Relaxed structures: Pm-3m Fe4N(100) on Pm-3m HfIr3(100)

1 cell of Fe4N(100) on 1 of HfIr3(100), with [001] along [010]; the film is strained by +3.6% and +3.6% in the plane and −4.0% along its normal. The learned potential PET-MAD placed the film on the substrate, for up to three pairs of terminations. DFT then relaxed up to 6 Å on each side of the interface, with the rest of the substrate held and the rest of the film rigid, and the same atoms of each slab alone.

The interface (16 Fe, 3 Hf, 9 Ir and 4 N atoms), relaxed in r2SCAN+rVV10:
32
Lattice="3.926 0 0 0 3.926 0 0 0 38.4" pbc="T T F"
Ir 1.966 1.959 7.071
Hf 0.001 3.925 7.063
Ir 1.965 0 8.981
Ir 0.003 1.96 8.98
Hf 3.923 0.001 10.992
Ir 1.962 1.963 10.95
Ir 1.962 0.001 12.939
Ir 3.925 1.964 12.939
Hf 3.925 0.001 14.873
Ir 1.962 1.964 14.927
Ir 1.963 0.001 16.91
Ir 0 1.964 16.909
Fe 0 0.001 18.521
Fe 1.962 1.965 18.671
N 0.001 0.002 20.357
Fe 1.964 0.001 20.383
Fe 0.002 1.965 20.383
Fe 0.002 0.002 22.178
Fe 1.964 1.965 22.193
N 0.002 0.002 23.997
Fe 1.965 0.002 23.997
Fe 0.002 1.965 23.997
Fe 0.002 0.002 25.816
Fe 1.965 1.965 25.816
N 0.002 0.002 27.636
Fe 1.965 0.002 27.636
Fe 0.002 1.965 27.636
Fe 0.002 0.002 29.455
Fe 1.965 1.965 29.455
N 0.002 0.002 31.275
Fe 1.965 0.002 31.275
Fe 0.002 1.965 31.275

The strained slab of Pm-3m Fe4N(100) alone (16 Fe and 4 N atoms), relaxed in r2SCAN+rVV10:
20
Lattice="3.926 0 0 0 3.926 0 0 0 25.92" pbc="T T F"
Fe 0.008 0.128 6.49
Fe 1.97 1.996 6.933
N 0.005 0.022 8.383
Fe 1.969 0.027 8.5
Fe 0.006 1.991 8.496
Fe 0.004 0.015 10.228
Fe 1.967 1.972 10.277
N 0.002 0.003 12.05
Fe 1.965 0.003 12.05
Fe 0.002 1.966 12.05
Fe 0.002 0.003 13.87
Fe 1.965 1.966 13.87
N 0.002 0.003 15.689
Fe 1.965 0.003 15.689
Fe 0.002 1.966 15.689
Fe 0.002 0.003 17.509
Fe 1.965 1.966 17.509
N 0.002 0.003 19.328
Fe 1.965 0.003 19.328
Fe 0.002 1.966 19.328
